Relaxed structures from a DFT study of Cl on O's site in amorphous In2O3

They can include metastable forms and reference structures, such as a clean host or a free molecule. Learned potentials proposed many of the starting structures, and made any amorphous part.

A periodic cell (ClIn72O107, charge +1), relaxed in r2SCAN:
180
Lattice="13.4489 0 0 0 13.4489 0 0 0 13.4489" pbc="T T T"
O 9.132 3.931 0.245
In 2.148 7.479 0.217
In 13.355 10.362 0.331
In 2.238 12.91 0.411
O 9.711 0.595 0.519
O 3.989 6.594 0.459
O 6.816 1.88 0.562
In 5.291 10.719 0.609
In 10.733 8.323 0.888
O 12.139 1.688 0.996
O 7.115 7.529 1.135
O 3.389 11.371 1.123
In 7.964 5.522 1.22
O 1.469 9.132 1.247
In 8.624 12.149 1.159
In 11.719 13.072 1.217
O 3.638 0.746 1.3
O 7.228 10.619 1.325
In 10.166 2.514 1.365
O 0.929 6.315 1.403
O 0.448 12.324 1.378
In 2.287 2.288 1.638
O 3.51 3.991 1.706
In 12.637 5.022 1.667
O 4.732 9.169 1.919
O 12.285 9.499 1.964
O 10.421 11.659 2.003
O 11.584 6.759 2.077
O 0.71 3.619 2.163
In 5.083 7.141 2.151
O 6.151 5.202 2.526
In 7.205 1.523 2.637
O 9.579 8.697 2.73
In 7.518 9.075 2.659
In 2.872 9.999 2.671
O 11.325 3.695 2.792
In 13.4 7.887 2.816
O 7.7 13.025 2.79
O 8.797 2.724 2.929
In 1.967 5.184 2.97
In 12.833 2.262 3.2
O 8.86 5.649 3.189
O 1.392 1.249 3.314
O 12.013 0.308 3.386
In 4.757 3.921 3.439
In 11.023 10.244 3.447
O 3.524 6.472 3.515
In 0.546 12.767 3.512
O 5.516 2.051 3.666
O 0.176 5.917 3.836
In 10.379 6.976 3.864
O 6.404 7.689 3.899
O 1.407 8.801 3.971
O 2.121 11.56 3.997
O 2.882 3.737 4.436
In 9.809 3.825 4.403
In 7.067 5.803 4.382
O 12.726 11.294 4.39
O 11.869 8.412 4.462
O 7.313 10.151 4.485
O 3.881 9.671 4.574
In 7.607 12.268 4.775
O 5.482 12.586 4.846
O 9.825 11.271 4.869
O 13.37 3.047 5.121
In 2.862 7.721 5.117
In 1.829 2.003 5.277
In 11.42 12.742 5.259
O 5.471 4.651 5.364
O 10.927 5.427 5.352
In 5.686 9.119 5.431
In 3.668 11.83 5.435
O 7.664 0.851 5.453
In 5.525 1.078 5.519
In 0.793 10.195 5.483
O 10.44 2.206 5.61
O 8.197 4.673 5.749
In 13.153 5.182 5.698
O 9.49 7.771 5.74
O 0.03 0.302 5.797
O 3.346 0.655 6.065
In 8.767 9.757 6.08
In 3.5 4.722 6.314
O 1.901 6.015 6.253
O 4.621 7.461 6.282
In 11.486 8.296 6.547
O 1.902 8.776 6.705
In 12.16 2.202 6.786
O 12.666 9.961 6.845
O 2.008 11.434 6.782
O 4.758 10.686 6.937
O 7.837 11.507 6.892
In 9.048 1.299 6.986
In 9.348 5.962 7.037
O 2.341 3.056 7.095
O 12.821 6.794 7.128
O 7.111 8.769 7.116
O 10.554 13.104 7.062
In 6.596 4.079 7.163
O 5.491 2.237 7.278
O 12.825 4.08 7.546
In 0.965 13.066 7.556
O 10.133 10.068 7.848
O 4.709 5.038 8.024
In 5.619 7.149 8.029
In 1.276 7.215 7.994
In 3.198 9.829 8.022
In 3.629 1.617 8.125
O 7.399 5.929 8.111
O 8.041 2.904 8.18
In 6.451 10.588 8.207
O 0.033 1.484 8.321
O 10.452 7.383 8.331
O 10.743 1.835 8.461
O 10.194 4.718 8.476
In 9.295 12.031 8.46
O 8.094 0.251 8.622
In 0.976 3.375 8.78
In 11.98 5.674 8.772
In 12.177 10.319 8.787
O 2.391 0.119 9.01
O 5.225 8.993 9.015
O 13.108 12.162 9.055
O 2.744 8.059 9.222
O 0.808 5.527 9.258
In 6.751 1.655 9.365
In 9.237 8.757 9.372
O 13.418 8.677 9.458
In 11.955 0.612 9.671
O 2.924 2.981 9.676
In 9.65 3.097 9.664
O 8.158 10.56 9.735
O 4.882 0.97 9.768
O 2.57 10.943 9.758
O 5.689 11.63 9.854
In 4.337 4.542 10.076
In 7.411 5.616 10.226
In 3.948 12.583 10.158
O 6.278 3.74 10.345
O 5.439 6.447 10.255
O 10.451 12.605 10.319
O 10.969 9.528 10.424
In 1.709 9.156 10.65
O 7.951 7.652 10.717
In 1 12.352 10.751
O 11.895 5.986 10.897
In 5.453 8.376 10.918
O 8.097 1.766 11.082
O 0.612 3.322 11.055
O 8.942 4.514 11.079
In 12.363 7.987 11.137
O 13.358 0.591 11.216
O 10.97 2.07 11.275
In 0.99 5.352 11.327
In 7.022 11.451 11.385
In 2.454 2.054 11.528
O 3.06 5.005 11.693
In 9.589 0.539 11.839
O 1.064 7.362 11.846
O 2.742 13.273 11.788
O 0.8 10.611 11.866
In 10.471 10.944 11.898
Cl 3.607 9.275 12.314
O 6.437 9.587 12.275
In 7.445 3.234 12.412
In 10.478 5.142 12.366
O 8.682 12.134 12.408
In 12.834 2.266 12.502
O 4.289 2.609 12.469
O 5.644 12.415 12.74
In 8.017 8.233 12.802
O 12.238 8.709 12.966
O 11.941 11.838 12.975
O 6.506 4.954 13.084
O 12.186 4.299 13.194
O 9.505 9.578 13.151
In 5.135 0.897 13.339
O 1.369 1.681 13.313
In 4.409 4.627 13.312
O 9.488 6.706 13.378

A periodic cell (ClIn72O107, charge +1), relaxed in HSE06:
180
Lattice="13.4489 0 0 0 13.4489 0 0 0 13.4489" pbc="T T T"
O 9.109 3.929 0.249
In 2.126 7.478 0.247
In 13.353 10.338 0.336
In 2.267 12.867 0.377
O 9.71 0.599 0.511
O 3.941 6.554 0.499
O 6.814 1.875 0.588
In 5.308 10.699 0.614
In 10.757 8.298 0.886
O 12.139 1.671 0.98
O 7.117 7.529 1.122
O 3.417 11.359 1.117
In 7.957 5.53 1.215
O 1.486 9.145 1.249
In 8.621 12.151 1.173
In 11.711 13.072 1.198
O 3.6 0.737 1.279
In 10.191 2.532 1.343
O 7.241 10.605 1.33
O 0.47 12.325 1.338
O 0.909 6.319 1.435
In 2.257 2.275 1.634
O 3.506 3.955 1.716
In 12.634 5.008 1.666
O 4.722 9.157 1.911
O 12.29 9.479 1.971
O 10.421 11.674 2.01
O 11.589 6.742 2.098
O 0.708 3.617 2.188
In 5.071 7.142 2.152
O 6.136 5.214 2.528
In 7.245 1.524 2.646
O 9.587 8.688 2.714
In 7.534 9.064 2.657
In 2.878 10.002 2.67
O 11.344 3.678 2.802
O 7.687 13.017 2.796
O 8.844 2.7 2.928
In 13.387 7.87 2.86
In 1.968 5.189 2.977
In 12.834 2.248 3.222
O 8.85 5.652 3.18
O 1.385 1.241 3.339
O 12.05 0.289 3.379
In 4.768 3.914 3.432
In 11.026 10.239 3.434
In 0.55 12.742 3.45
O 3.501 6.5 3.51
O 5.556 2.065 3.661
O 0.202 5.915 3.879
In 10.364 6.979 3.86
O 6.412 7.693 3.887
O 1.4 8.812 3.98
O 2.13 11.573 3.973
O 2.907 3.768 4.44
In 9.818 3.824 4.402
In 7.064 5.809 4.367
O 12.745 11.293 4.382
O 11.858 8.402 4.46
O 7.315 10.153 4.478
O 3.884 9.684 4.573
In 7.571 12.26 4.782
O 9.853 11.227 4.875
O 5.457 12.592 4.87
O 13.392 3.032 5.132
In 2.86 7.738 5.118
In 1.87 2.061 5.259
O 5.478 4.668 5.349
O 10.921 5.437 5.339
In 11.432 12.71 5.278
In 5.684 9.123 5.414
In 3.646 11.835 5.437
O 7.653 0.832 5.452
In 5.523 1.087 5.502
In 0.778 10.198 5.487
O 10.436 2.25 5.646
O 8.198 4.697 5.735
In 13.133 5.166 5.708
O 9.493 7.785 5.74
O 13.309 0.308 5.913
O 3.333 0.695 6.035
In 8.764 9.766 6.087
In 3.521 4.752 6.314
O 1.933 6.041 6.271
O 4.624 7.474 6.272
In 11.486 8.279 6.538
O 1.899 8.796 6.703
In 12.174 2.165 6.796
O 1.966 11.469 6.753
O 12.657 9.933 6.856
O 7.809 11.493 6.893
In 9.042 1.292 6.971
In 9.352 5.971 7.025
O 4.72 10.704 6.959
O 10.472 13.086 7.027
O 2.352 3.09 7.096
In 6.609 4.082 7.141
O 12.821 6.786 7.138
O 7.085 8.784 7.086
O 5.479 2.268 7.229
O 12.822 4.071 7.547
In 0.927 13.078 7.58
O 10.123 10.094 7.877
O 4.737 5.05 8.01
In 1.276 7.226 7.979
In 5.645 7.161 8.001
In 3.171 9.845 8.026
In 3.633 1.638 8.098
O 7.41 5.933 8.093
O 8.039 2.902 8.172
In 6.425 10.587 8.207
O 10.44 7.401 8.311
O 0.033 1.504 8.383
O 10.743 1.815 8.46
O 10.193 4.735 8.467
In 9.265 12.037 8.461
O 8.087 0.262 8.616
In 0.98 3.377 8.777
In 11.976 5.674 8.773
In 12.168 10.314 8.79
O 2.409 0.13 8.954
O 5.229 8.976 9.007
O 13.092 12.156 9.08
O 0.809 5.534 9.24
O 2.708 8.092 9.218
In 6.766 1.662 9.373
In 9.257 8.775 9.39
O 13.41 8.701 9.499
In 9.663 3.103 9.633
In 11.936 0.623 9.702
O 4.897 0.962 9.698
O 2.935 2.988 9.677
O 8.133 10.559 9.733
O 2.545 10.961 9.75
O 5.658 11.611 9.875
In 4.391 4.532 10.046
In 3.928 12.602 10.11
In 7.442 5.617 10.196
O 5.483 6.451 10.235
O 6.304 3.743 10.332
O 10.426 12.618 10.336
O 10.974 9.54 10.443
O 7.993 7.642 10.72
In 1.707 9.175 10.667
In 0.976 12.357 10.771
O 11.821 6.015 10.875
In 5.479 8.371 10.899
O 8.058 1.745 11.113
O 0.637 3.365 11.072
O 8.941 4.493 11.063
In 12.356 7.976 11.145
O 13.324 0.579 11.244
O 10.953 2.067 11.264
In 1.131 5.369 11.27
In 7.004 11.449 11.391
In 2.484 2.082 11.539
O 3.15 4.992 11.665
In 9.568 0.543 11.844
O 2.728 13.284 11.759
O 1.1 7.34 11.851
O 0.845 10.632 11.905
In 10.451 10.96 11.899
Cl 3.631 9.218 12.301
O 6.451 9.571 12.262
In 7.444 3.226 12.426
In 10.456 5.142 12.355
O 8.666 12.125 12.419
In 12.839 2.285 12.494
O 4.314 2.586 12.485
In 8.036 8.231 12.802
O 5.664 12.414 12.78
O 12.291 8.647 12.99
O 11.929 11.791 12.999
O 6.496 4.921 13.111
O 9.544 9.542 13.131
O 12.1 4.258 13.235
O 1.372 1.736 13.289
In 4.417 4.608 13.334
In 5.147 0.887 13.383
O 9.49 6.694 13.385
